Relaxed structures from a DFT study of a regular Hf-O bond near the interface of HfO2/nitrided SiO2 on Si(001)

They can include metastable forms and reference structures, such as a clean host or a free molecule. Learned potentials proposed many of the starting structures, and made any amorphous part.

A reaction's end (H6Hf33N8O123Si124), relaxed in r2SCAN:
294
Lattice="10.8885 0 0 0 10.8885 0 0.129 1.8907 38.3862" pbc="T T T"
O 2.216 8.252 0.046
Si 1.629 2.238 0.233
Si 6.462 1.275 0.27
Si 9.902 4.994 0.307
Si 6.976 7.474 0.276
Si 9.097 9.783 0.304
Si 4.656 10.576 0.374
Si 3.798 4.458 0.46
Si 1.169 7.176 0.774
Si 2.765 0.574 1.485
Si 5.483 3.164 1.467
Si 10.886 3.273 1.59
Si 8.183 5.967 1.599
Si 5.423 8.694 1.585
Si 8.057 0.425 1.744
Si 10.712 8.759 1.727
Si 2.67 5.868 1.94
Si 4.064 1.901 2.948
Si 9.496 1.883 2.922
Si 6.797 4.559 2.884
Si 1.353 10.12 2.894
Si 4.082 7.366 3.022
Si 9.412 7.342 3.077
Si 6.73 9.951 3.099
Si 1.261 4.509 3.162
Si 5.361 0.504 4.345
Si 10.885 0.553 4.297
Si 8.132 3.233 4.301
Si 5.462 5.954 4.302
Si 2.666 8.729 4.316
Si 2.709 3.186 4.406
Si 10.798 5.962 4.403
Si 8.09 8.655 4.46
Si 1.323 1.851 5.746
Si 6.756 1.872 5.661
Si 4.071 4.612 5.672
Si 9.445 4.585 5.732
Si 1.32 7.341 5.684
Si 4.009 10.056 5.726
Si 9.511 10.065 5.673
Si 6.751 7.283 5.773
Si 8.122 0.517 7.017
Si 5.406 3.236 7.032
Si 2.697 5.968 7.022
Si 10.832 8.684 7.038
Si 2.66 0.497 7.111
Si 10.838 3.236 7.071
Si 8.116 5.94 7.117
Si 5.374 8.679 7.077
Si 4.037 1.899 8.419
Si 9.449 1.864 8.402
Si 1.332 4.618 8.398
Si 6.726 4.591 8.424
Si 4.026 7.307 8.424
Si 9.504 7.32 8.439
Si 1.281 10.011 8.419
Si 6.772 10.054 8.407
Si 10.802 0.49 9.743
Si 8.1 3.248 9.744
Si 2.624 8.632 9.749
Si 5.405 0.539 9.765
Si 2.674 3.268 9.781
Si 5.377 5.943 9.793
Si 10.9 5.973 9.796
Si 8.109 8.668 9.778
Si 3.986 10.014 11.019
Si 1.269 1.872 11.06
Si 6.724 1.962 11.132
Si 9.498 4.585 11.072
Si 6.755 7.289 11.144
Si 9.492 10.003 11.134
Si 3.998 4.641 11.195
Si 1.379 7.289 11.232
Si 2.626 11.374 12.349
Si 10.823 3.225 12.442
Si 5.26 8.625 12.396
Si 8.117 11.45 12.364
Si 8.19 5.925 12.469
Si 10.883 8.653 12.533
Si 5.354 3.317 12.556
Si 2.743 5.975 12.706
Si 6.624 10.126 13.512
Si 3.893 1.87 13.727
Si 9.449 1.842 13.785
Si 1.369 10.039 13.831
Si 1.283 4.526 13.903
Si 6.753 4.703 13.914
Si 9.571 7.266 13.899
Si 4.141 7.366 14.14
Si 7.72 8.463 14.597
Si 5.097 11.201 14.918
Si 8.253 3.37 15.092
Si 0.121 11.55 15.082
Si 2.324 2.853 15.179
Si 6.295 6.718 15.15
Si 10.56 5.534 15.286
Si 2.91 9.025 15.32
O 9.351 4.487 15.485
O 4.084 10.128 15.617
O 1.178 1.768 15.699
H 7.805 9.05 15.948
O 5.766 1.138 16.124
O 10.271 10.698 16.264
H 2.986 3.399 16.39
O 7.762 2.763 16.526
O 6.999 6.775 16.695
O 2.228 8.691 16.774
O 0.108 5.634 16.866
Si 6.92 1.534 17.148
O 7.877 11.143 17.35
Si 9.302 10.401 17.509
O 9.15 8.754 17.658
Si 7.809 7.763 17.757
O 2.302 6.365 17.888
O 4.398 7.877 17.944
Si 2.778 7.897 18.114
Si 0.971 5.548 18.213
O 6.757 8.815 18.373
O 6.138 2.031 18.465
O 1.588 4.149 18.816
O 9.984 11.101 18.802
O 4.335 3.968 18.881
O 8.236 6.623 18.863
H 9.944 6.349 18.998
Si 5.427 8.303 19.118
Si 5.767 3.33 19.322
O 10.843 6.182 19.383
N 6.984 4.388 19.633
Si 2.963 4.289 19.705
N 2.368 8.351 19.674
H 9.604 8.299 19.842
Si 7.168 6.008 20.006
O 5.862 6.986 19.979
O 4.838 9.51 20
Si 9.599 11.767 20.219
O 8.398 1.916 20.319
O 2.644 10.993 20.291
Si 3.281 9.511 20.533
O 2.965 5.617 20.566
O 0.078 1.777 20.744
O 9.116 8.122 20.657
O 3.035 2.984 20.784
O 5.642 2.727 20.949
O 9.874 4.239 21.12
O 9.612 10.556 21.252
Hf 7.804 3.572 21.475
N 7.791 5.845 21.612
Hf 2.116 7.246 21.556
Hf 1.927 1.17 21.709
Hf 9.962 6.25 21.731
Si 4.305 2.831 21.852
Si 10.61 2.999 21.85
O 0.176 8.058 21.897
Si 9.717 9.11 21.982
N 3.148 8.979 22.13
O 0.906 5.658 22.349
O 3.79 1.483 22.578
O 1.143 3.086 22.579
O 9.358 2.465 22.7
O 8.27 8.717 22.783
O 4.283 4.005 22.943
O 3.157 6.536 23.268
O 7.11 3.416 23.408
Hf 7.247 6.998 23.406
O 5.633 8.025 23.39
O 10.22 9.761 23.47
O 1.672 11.246 23.451
Hf 2.281 4.762 23.673
O 9.384 6.245 23.699
Hf 3.816 8.389 23.978
O 1.635 8.297 24.479
Hf 8.448 2.159 24.555
Hf 8.518 9.762 24.628
O 7.355 11.353 24.7
Hf 3.302 12.089 24.672
O 5.179 2.008 24.765
Hf 5.523 4.054 24.768
O 6.58 5.763 24.93
Hf 0.709 10 24.942
O 2.183 2.954 24.976
O 10.06 11.857 24.959
O 1.146 5.545 25.146
O 10.008 3.606 25.166
O 7.791 8.004 25.202
O 3.744 10.189 25.164
O 3.747 4.852 25.306
Hf 9.996 5.557 25.478
Hf 0.438 2.249 25.949
O 9.897 9.444 26.033
O 1.645 11.475 26
O 3.748 7.636 26.146
Hf 1.865 7.205 26.198
O 7.714 2.584 26.365
Hf 5.869 1.359 26.693
O 3.748 1.581 26.776
O 5.386 3.556 26.783
O 8.619 5.482 26.83
Hf 7.173 6.801 26.754
O 1.313 9.102 26.88
Hf 3.287 3.763 27.008
O 10.851 6.73 27.101
O 5.854 8.247 27.297
Hf 3.125 10.371 27.299
O 10.271 1.81 27.593
O 1.484 3.107 27.591
O 7.679 11.085 27.553
O 2.508 5.846 27.785
O 5.12 10.611 27.753
O 5.882 5.781 27.949
Hf 10.215 8.679 27.902
O 8.281 8.182 28.083
Hf 8.356 1.971 28.261
Hf 4.432 7.284 28.409
O 6.263 2.058 28.565
Hf 6.744 9.573 28.579
O 3.07 8.812 28.7
O 1.975 11.251 28.716
O 3.881 3.802 28.95
Hf 5.936 4.002 28.96
Hf 0.828 5.812 29.019
Hf 0.734 1.97 29.209
O 10.359 10.158 29.23
O 7.931 3.722 29.416
O 0.551 7.789 29.369
O 10.718 4.057 29.519
O 5.599 8.35 29.773
O 9.52 1.749 29.978
Hf 1.518 9.64 29.994
O 4.552 6.096 30.193
O 7.504 10.375 30.416
O 1.939 5.709 30.541
O 1.992 2.907 30.624
Hf 3.382 4.469 30.866
O 5.482 3.655 31.018
Hf 9.329 3.713 30.952
O 0.84 11.627 30.972
O 8.973 5.671 31.089
O 3.004 9.765 31.238
Hf 9.671 10.958 31.21
Hf 5.431 7.477 31.62
O 10.98 9.312 31.65
Si 6.733 10.626 31.925
N 5.574 11.931 32.06
Si 6.015 2.656 32.208
O 7.692 2.806 32.333
Hf 1.183 2.296 32.397
O 0.177 4.164 32.356
Si 8.474 6.418 32.44
O 6.886 6.455 32.431
N 5.71 9.351 32.41
N 10.075 1.822 32.554
O 9.056 7.939 32.617
O 0.491 6.744 32.664
Hf 4.018 10.475 32.674
N 8.178 11.001 32.747
O 4.01 6.848 32.833
Si 10.653 8.198 32.766
O 3.061 3.863 32.865
Si 8.574 1.647 33.301
Si 10.845 5.391 33.383
O 2.578 12.061 33.504
O 5.53 3.332 33.606
O 9.228 5.561 33.63
Si 4.107 3.853 34.134
O 2.954 9.508 34.053
O 0.319 8.752 34.177
Si 3.958 6.772 34.439
O 0.972 2.523 34.849
O 0.661 5.078 34.813
Si 1.824 8.624 34.769
O 8.26 1.944 34.879
O 4.26 5.253 34.892
O 2.451 7.139 34.911
Si 2.426 1.75 35.028
O 5.091 7.708 35.169
O 3.579 2.831 35.284
Si 0.389 3.799 35.758
O 9.694 3.759 36.01
O 2.421 11.634 36.249
Si 8.635 2.574 36.328
O 1.639 9.164 36.272
Si 5.105 8.351 36.647
O 4.251 9.736 36.644
Si 2.716 10.179 36.875
O 7.334 3.139 37.142
O 1.175 3.702 37.149
O 6.56 8.711 37.253
H 4.544 12.138 37.341
O 9.506 12.434 37.26
H 9.525 6.38 37.392
O 4.411 7.268 37.611
O 2.853 5.278 38.243
O 8.195 10.497 38.223
O 0.302 8.018 38.362

A reaction's end (H6Hf33N8O123Si124), relaxed in r2SCAN:
294
Lattice="10.8885 0 0 0 10.8885 0 0.129 1.8907 38.3862" pbc="T T T"
O 2.242 8.239 0.05
Si 6.514 1.262 0.286
Si 1.667 2.233 0.253
Si 9.953 4.987 0.34
Si 7.014 7.476 0.316
Si 9.145 9.774 0.323
Si 4.707 10.563 0.407
Si 3.839 4.448 0.497
Si 1.212 7.165 0.805
Si 2.808 0.565 1.508
Si 5.532 3.154 1.495
Si 0.046 3.266 1.626
Si 8.228 5.961 1.627
Si 5.471 8.69 1.635
Si 8.11 0.419 1.766
Si 10.756 8.749 1.758
Si 2.716 5.863 1.977
Si 6.847 4.549 2.918
Si 1.401 10.11 2.928
Si 4.11 1.89 2.978
Si 9.546 1.873 2.959
Si 9.456 7.333 3.112
Si 4.131 7.355 3.067
Si 6.787 9.949 3.137
Si 1.31 4.501 3.202
Si 0.046 0.541 4.338
Si 8.181 3.224 4.34
Si 5.513 5.941 4.347
Si 5.409 0.496 4.383
Si 2.759 3.176 4.446
Si 10.843 5.955 4.443
Si 2.714 8.72 4.356
Si 8.14 8.647 4.503
Si 6.806 1.862 5.703
Si 4.122 4.597 5.721
Si 1.368 7.332 5.726
Si 9.563 10.053 5.721
Si 1.374 1.839 5.791
Si 9.494 4.576 5.776
Si 6.802 7.272 5.82
Si 4.058 10.044 5.769
Si 8.171 0.508 7.064
Si 5.457 3.218 7.083
Si 10.889 3.227 7.119
Si 2.743 5.956 7.067
Si 5.422 8.667 7.124
Si 10.888 8.676 7.09
Si 2.711 0.484 7.162
Si 8.167 5.927 7.168
Si 4.09 1.879 8.477
Si 9.499 1.856 8.453
Si 1.387 4.602 8.453
Si 6.779 4.57 8.478
Si 4.072 7.292 8.47
Si 9.565 7.305 8.488
Si 1.33 10.004 8.482
Si 6.818 10.047 8.456
Si 5.456 0.524 9.837
Si 10.853 0.496 9.807
Si 2.73 3.248 9.841
Si 8.151 3.229 9.811
Si 5.413 5.915 9.836
Si 2.679 8.62 9.807
Si 8.168 8.662 9.812
Si 0.068 5.955 9.857
Si 1.322 1.874 11.14
Si 9.557 4.56 11.139
Si 6.809 7.268 11.147
Si 4.034 9.997 11.096
Si 6.777 1.948 11.216
Si 9.53 10.007 11.183
Si 4.052 4.611 11.268
Si 1.444 7.269 11.292
Si 5.34 8.579 12.425
Si 2.672 11.365 12.432
Si 10.892 3.233 12.547
Si 8.223 5.921 12.486
Si 8.158 11.432 12.46
Si 0.042 8.655 12.551
Si 5.409 3.3 12.657
Si 2.799 5.939 12.781
Si 6.645 10.085 13.582
Si 3.931 1.857 13.835
Si 9.523 1.817 13.872
Si 9.582 7.282 13.874
Si 1.405 10.005 13.891
Si 1.306 4.567 14.048
Si 6.853 4.7 13.99
Si 4.28 7.298 14.165
Si 7.799 8.486 14.699
Si 5.102 11.127 15.002
Si 8.36 3.377 15.169
Si 0.169 11.509 15.195
Si 2.353 2.851 15.285
Si 6.471 6.687 15.315
Si 2.972 8.903 15.277
Si 10.553 5.689 15.373
O 9.446 4.504 15.592
O 4.072 10.057 15.698
O 1.23 1.732 15.78
H 8.042 9.092 16.014
O 5.868 0.997 16.19
O 10.301 10.701 16.404
H 3.026 3.363 16.503
O 7.775 2.764 16.569
O 2.22 8.344 16.616
O 10.889 6.156 16.886
O 7.263 6.683 16.855
Si 6.947 1.54 17.226
O 7.939 11.205 17.578
Si 9.35 10.423 17.671
H 9.337 4.601 17.835
O 4.317 7.522 17.871
O 9.148 8.794 17.873
O 2.118 6 17.968
Si 2.673 7.507 17.954
Si 7.876 7.752 17.975
Si 0.554 5.291 18.286
O 6.631 8.718 18.322
O 10.091 4.319 18.355
O 6.054 2.088 18.454
O 1.414 3.994 18.977
O 4.23 4.031 18.984
Si 5.287 8.152 19.004
O 10.077 11.073 18.969
H 10.831 7.269 19.249
Si 5.662 3.36 19.343
O 8.207 6.819 19.301
N 2.257 8.22 19.436
N 6.912 4.401 19.625
O 0.141 6.416 19.669
Si 2.786 4.218 19.757
O 4.657 9.411 19.782
O 2.528 11.017 19.772
O 5.686 6.94 20.023
Si 7.002 5.994 20.119
Si 3.07 9.529 20.131
O 8.405 1.961 20.326
Si 9.598 11.808 20.313
O 2.922 2.822 20.739
O 2.721 5.452 20.788
O 0.096 1.723 20.912
O 5.562 2.704 20.957
O 9.777 4.288 21.24
Hf 1.809 7.307 21.294
O 9.391 10.619 21.386
Hf 7.752 3.571 21.46
O 10.738 8.265 21.573
Hf 1.977 11.601 21.555
N 7.55 5.754 21.731
Hf 9.689 6.36 21.693
Si 4.167 2.73 21.789
N 2.669 9.415 21.815
Si 10.617 3.044 21.908
O 8.323 8.251 22.029
Si 9.579 9.249 22.172
O 0.64 5.937 22.366
O 3.697 1.343 22.512
O 1.103 3.342 22.636
O 9.361 2.466 22.763
O 4.128 3.956 22.846
O 3.027 6.786 22.92
O 5.478 8.264 23.044
Hf 7.069 7.207 23.296
O 7.043 3.443 23.423
Hf 2.206 4.956 23.396
O 1.395 11.331 23.479
O 9.214 6.381 23.732
Hf 3.646 8.603 23.672
O 9.72 9.64 23.744
O 1.458 8.397 24.291
Hf 3.095 1.298 24.591
Hf 8.385 2.316 24.556
Hf 5.386 4.148 24.585
O 4.969 2.133 24.651
O 6.382 5.926 24.796
O 7.123 11.59 24.767
Hf 0.579 10.024 24.939
O 1.113 5.657 24.975
O 3.613 10.303 25.039
O 2.073 3.035 25.063
O 3.634 4.942 25.149
O 7.506 8.326 25.085
O 9.842 11.843 25.107
O 9.934 3.67 25.195
Hf 9.974 5.651 25.393
Hf 8.332 10.12 25.36
O 3.763 7.693 25.503
Hf 0.354 2.307 25.981
Hf 1.973 7.245 25.988
O 1.518 11.518 26.005
O 9.97 9.471 26.284
Hf 5.795 1.43 26.491
O 7.733 2.599 26.454
O 5.352 3.616 26.641
Hf 6.946 6.877 26.579
O 3.674 1.633 26.713
O 8.51 5.734 26.668
O 1.457 9.084 26.745
Hf 3.236 3.805 26.853
O 10.896 6.706 27.054
Hf 3.078 10.41 27.2
O 5.597 8.204 27.347
O 7.721 10.904 27.285
O 10.246 1.824 27.641
O 1.415 3.264 27.602
O 2.644 5.96 27.639
O 5.112 10.647 27.563
O 5.868 5.783 27.943
O 8.116 8.225 28.017
Hf 10.107 8.507 28.002
Hf 8.306 1.833 28.28
O 6.228 1.966 28.442
Hf 6.582 9.568 28.547
Hf 4.401 7.19 28.629
O 3.098 8.811 28.642
O 1.934 11.248 28.667
Hf 5.944 3.931 28.823
O 3.89 3.832 28.853
Hf 0.92 5.752 28.87
Hf 0.741 1.99 29.209
O 7.936 3.62 29.339
O 10.326 10.044 29.263
O 0.575 7.691 29.362
O 10.715 4.108 29.527
O 5.62 8.334 29.849
Hf 1.544 9.614 29.939
O 9.543 1.722 29.992
O 4.653 6.064 30.335
O 7.379 10.501 30.28
O 2.076 5.695 30.373
O 1.998 2.897 30.612
Hf 3.433 4.392 30.813
O 5.53 3.597 30.903
Hf 9.31 3.714 30.905
O 0.861 11.621 30.943
O 8.81 5.608 31.129
O 3.033 9.814 31.166
Hf 9.737 10.932 31.217
O 0.188 9.29 31.646
Hf 5.478 7.479 31.737
Si 6.708 10.675 31.858
N 5.558 11.966 32.069
Si 6.05 2.677 32.164
O 7.735 2.782 32.311
O 0.149 4.129 32.345
Hf 1.192 2.279 32.407
N 5.724 9.393 32.391
Si 8.47 6.407 32.499
O 9.115 7.914 32.517
N 10.127 1.731 32.61
O 6.894 6.497 32.646
O 0.549 6.692 32.601
Si 10.713 8.148 32.719
Hf 4.007 10.481 32.656
N 8.177 10.987 32.662
O 3.086 3.871 32.825
O 3.992 6.952 32.891
Si 8.594 12.491 33.295
Si 10.886 5.371 33.373
O 5.578 3.451 33.513
O 2.609 12.057 33.493
O 9.289 5.596 33.664
O 2.919 9.493 33.995
Si 4.143 3.886 34.088
O 0.308 8.667 34.166
Si 3.96 6.808 34.494
O 1.045 2.534 34.841
O 0.714 5.064 34.795
Si 1.809 8.639 34.779
O 8.272 1.893 34.874
O 4.245 5.269 34.878
Si 2.496 1.76 35.019
O 2.468 7.177 35.01
O 3.677 2.82 35.222
O 5.126 7.706 35.207
Si 0.434 3.794 35.758
O 9.735 3.713 35.965
O 1.591 9.276 36.234
Si 8.672 2.536 36.324
O 2.499 11.679 36.266
O 4.239 9.718 36.625
Si 5.125 8.357 36.685
Si 2.723 10.204 36.881
O 7.383 3.114 37.146
O 1.208 3.716 37.154
O 6.573 8.739 37.287
O 9.549 12.409 37.261
H 9.577 6.365 37.425
H 4.608 12.105 37.376
O 4.44 7.269 37.647
O 8.234 10.492 38.249
O 2.898 5.269 38.265
O 0.359 8.003 38.378

A reaction's end (H6Hf33N8O123Si124), relaxed in HSE06:
294
Lattice="10.8885 0 0 0 10.8885 0 0.129 1.8907 38.3862" pbc="T T T"
O 0.234 6.118 0.028
O 2.23 8.246 0.057
Si 6.527 1.254 0.306
Si 1.678 2.233 0.278
Si 7.025 7.471 0.347
Si 9.155 9.768 0.343
Si 9.962 4.992 0.376
Si 4.716 10.562 0.444
Si 3.858 4.435 0.531
Si 1.22 7.17 0.827
Si 2.821 0.572 1.541
Si 5.549 3.142 1.524
Si 0.065 3.274 1.655
Si 8.241 5.964 1.663
Si 5.49 8.694 1.666
Si 8.129 0.42 1.783
Si 10.77 8.754 1.784
Si 2.734 5.869 1.994
Si 6.861 4.546 2.943
Si 4.128 1.892 3.006
Si 9.563 1.877 2.978
Si 1.415 10.114 2.952
Si 9.472 7.34 3.139
Si 4.147 7.359 3.089
Si 1.331 4.51 3.225
Si 6.807 9.956 3.158
Si 0.064 0.549 4.358
Si 5.431 0.501 4.402
Si 8.201 3.227 4.36
Si 5.532 5.945 4.365
Si 2.732 8.727 4.374
Si 2.782 3.186 4.465
Si 10.864 5.962 4.464
Si 8.159 8.657 4.526
Si 6.826 1.868 5.721
Si 4.143 4.607 5.74
Si 1.389 7.342 5.744
Si 9.583 10.063 5.739
Si 1.396 1.849 5.806
Si 9.515 4.581 5.792
Si 6.822 7.28 5.835
Si 4.08 10.052 5.784
Si 8.195 0.52 7.081
Si 0.025 3.235 7.133
Si 5.481 3.229 7.097
Si 2.767 5.97 7.081
Si 5.444 8.678 7.136
Si 10.909 8.685 7.104
Si 2.737 0.495 7.172
Si 8.19 5.937 7.179
Si 4.113 1.893 8.488
Si 9.526 1.865 8.468
Si 1.408 4.62 8.46
Si 6.804 4.581 8.488
Si 4.099 7.306 8.484
Si 9.588 7.311 8.501
Si 1.356 10.016 8.487
Si 6.843 10.056 8.466
Si 5.486 0.539 9.84
Si 10.886 0.503 9.816
Si 8.186 3.25 9.817
Si 2.752 3.273 9.843
Si 5.447 5.934 9.845
Si 2.696 8.629 9.812
Si 8.192 8.669 9.819
Si 0.091 5.965 9.873
Si 1.341 1.908 11.139
Si 4.055 10.011 11.081
Si 6.814 1.966 11.208
Si 9.583 4.576 11.164
Si 6.848 7.275 11.165
Si 9.571 9.999 11.183
Si 4.074 4.64 11.265
Si 1.464 7.28 11.306
Si 5.353 8.587 12.403
Si 2.705 11.401 12.398
Si 8.216 11.446 12.429
Si 8.268 5.94 12.529
Si 10.909 3.243 12.576
Si 5.449 3.338 12.628
Si 0.06 8.645 12.582
Si 2.821 5.959 12.793
Si 6.703 10.085 13.503
Si 3.986 1.891 13.781
Si 1.419 10.066 13.845
Si 9.54 1.812 13.894
Si 6.864 4.723 13.997
Si 9.63 7.271 13.966
Si 1.347 4.569 14.073
Si 4.292 7.335 14.162
Si 7.812 8.5 14.684
Si 5.199 11.175 14.903
Si 8.34 3.358 15.169
Si 3.015 9.02 15.197
Si 0.213 11.528 15.225
Si 2.426 2.849 15.26
Si 6.462 6.723 15.3
Si 10.579 5.599 15.463
O 9.467 4.434 15.596
O 4.15 10.13 15.575
O 1.306 1.739 15.765
H 7.949 9.159 15.989
O 5.965 0.989 16.118
H 3.119 3.355 16.465
O 10.407 10.705 16.452
O 7.772 2.774 16.587
O 2.279 8.637 16.601
O 7.213 6.737 16.845
O 10.806 5.86 17.075
Si 6.997 1.498 17.21
O 8.019 11.186 17.53
O 9.214 8.72 17.718
Si 9.405 10.362 17.665
O 2.291 6.34 17.773
O 4.461 7.859 17.813
Si 2.833 7.849 17.912
H 9.519 3.21 17.967
Si 7.947 7.721 17.965
O 10.15 2.534 18.224
H 0.114 2.976 18.308
O 6.076 1.992 18.438
Si 0.9 5.747 18.361
O 6.815 8.758 18.463
O 1.463 4.215 18.722
O 4.253 3.96 18.822
Si 5.428 8.224 19.061
O 10.028 10.836 19.079
O 8.281 6.713 19.238
Si 5.66 3.284 19.292
N 2.397 8.382 19.431
Si 2.846 4.268 19.608
N 6.922 4.313 19.582
O 0.28 6.418 19.705
O 5.732 6.862 19.898
O 2.768 11.102 19.874
Si 7.04 5.915 20.04
O 4.843 9.4 19.986
Si 3.244 9.593 20.229
Si 9.582 11.742 20.329
O 8.344 1.842 20.393
O 2.832 5.595 20.485
O 2.845 2.967 20.645
O 0.085 1.689 20.892
O 5.461 2.695 20.901
O 9.796 4.222 21.083
Hf 1.82 7.293 21.173
Hf 7.757 3.525 21.446
Hf 9.761 6.335 21.503
O 9.486 10.635 21.515
N 7.6 5.714 21.648
O 10.783 8.25 21.607
Hf 1.906 11.487 21.595
Si 4.056 2.781 21.714
Si 10.617 3.033 21.861
N 2.686 9.428 21.855
O 8.349 8.232 21.97
Si 9.609 9.205 22.201
O 0.672 5.876 22.275
O 3.555 1.428 22.472
O 1.083 3.325 22.622
O 9.354 2.535 22.748
O 4.079 3.983 22.798
O 2.99 6.743 22.846
O 5.485 8.153 23.04
Hf 7.129 7.146 23.238
O 7.018 3.401 23.391
Hf 2.154 4.947 23.415
O 1.375 11.289 23.523
O 9.238 6.324 23.639
Hf 3.652 8.519 23.672
O 9.719 9.547 23.79
O 1.471 8.362 24.318
Hf 8.376 2.294 24.541
Hf 5.354 4.119 24.54
Hf 3.079 1.262 24.587
O 4.947 2.106 24.621
O 6.388 5.879 24.749
O 7.122 11.561 24.764
O 1.085 5.649 24.975
Hf 0.58 9.979 24.966
O 3.602 10.268 25.036
O 2.054 3.002 25.058
O 3.611 4.904 25.139
O 7.504 8.29 25.06
O 9.828 11.825 25.08
O 9.915 3.653 25.202
Hf 9.942 5.643 25.339
Hf 8.327 10.087 25.359
O 3.755 7.628 25.495
Hf 0.34 2.282 25.971
Hf 1.958 7.221 26.009
O 1.51 11.494 26.02
O 9.961 9.478 26.316
O 7.72 2.577 26.432
Hf 5.788 1.412 26.472
Hf 6.902 6.859 26.532
O 5.34 3.591 26.611
O 8.49 5.761 26.621
O 3.668 1.609 26.697
Hf 3.23 3.771 26.842
O 1.455 9.06 26.757
O 10.878 6.685 27.045
Hf 3.074 10.393 27.203
O 5.581 8.185 27.349
O 7.704 10.89 27.285
O 10.241 1.8 27.633
O 1.407 3.235 27.597
O 2.623 5.927 27.636
O 5.105 10.634 27.558
O 5.85 5.762 27.932
O 8.092 8.214 28.005
Hf 10.082 8.47 28.006
Hf 8.3 1.821 28.259
O 6.226 1.954 28.418
Hf 6.57 9.55 28.544
Hf 4.4 7.164 28.642
O 3.093 8.784 28.648
O 1.927 11.217 28.678
O 3.891 3.813 28.841
Hf 5.941 3.909 28.809
Hf 0.902 5.718 28.863
Hf 0.733 1.966 29.201
O 7.929 3.592 29.341
O 10.318 10.002 29.277
O 0.557 7.653 29.356
O 10.711 4.065 29.539
O 5.624 8.3 29.848
Hf 1.53 9.582 29.939
O 9.528 1.689 29.97
O 2.073 5.662 30.35
O 7.372 10.473 30.287
O 4.648 6.043 30.352
O 1.997 2.862 30.614
Hf 3.427 4.364 30.8
O 5.514 3.561 30.891
Hf 9.307 3.665 30.92
O 0.836 11.604 30.944
O 8.827 5.565 31.162
O 3.005 9.794 31.183
Hf 9.724 10.914 31.208
Hf 5.495 7.458 31.741
O 0.17 9.264 31.651
Si 6.705 10.656 31.859
N 5.549 11.939 32.068
Si 6.031 2.651 32.157
O 7.708 2.762 32.313
Hf 1.181 2.264 32.4
O 0.162 4.116 32.362
N 5.72 9.377 32.387
Si 8.485 6.375 32.522
N 10.095 1.757 32.568
O 0.551 6.673 32.633
O 9.124 7.882 32.55
O 6.911 6.481 32.651
Si 10.718 8.129 32.738
Hf 4.003 10.459 32.655
N 8.172 10.975 32.664
O 3.082 3.858 32.817
O 4.018 6.963 32.914
Si 8.58 12.485 33.289
Si 10.889 5.348 33.395
O 5.56 3.424 33.503
O 2.589 12.045 33.495
O 9.296 5.569 33.692
O 2.944 9.492 34.03
Si 4.133 3.872 34.08
O 0.335 8.667 34.169
Si 3.978 6.799 34.509
O 0.714 5.036 34.817
Si 1.83 8.629 34.791
O 8.289 1.89 34.875
O 1.034 2.506 34.876
O 4.252 5.254 34.868
Si 2.49 1.743 35.021
O 2.486 7.167 35.018
O 3.661 2.812 35.214
O 5.14 7.683 35.245
Si 0.438 3.774 35.788
O 9.741 3.696 36.006
O 1.605 9.254 36.249
Si 8.674 2.518 36.336
O 2.53 11.655 36.261
Si 5.141 8.337 36.719
O 4.247 9.69 36.671
Si 2.732 10.187 36.892
O 7.386 3.092 37.164
O 1.213 3.716 37.185
O 6.584 8.733 37.323
O 9.541 12.385 37.273
H 4.604 12.102 37.416
H 9.581 6.369 37.465
O 4.48 7.244 37.685
O 2.914 5.263 38.302
O 8.252 10.478 38.29
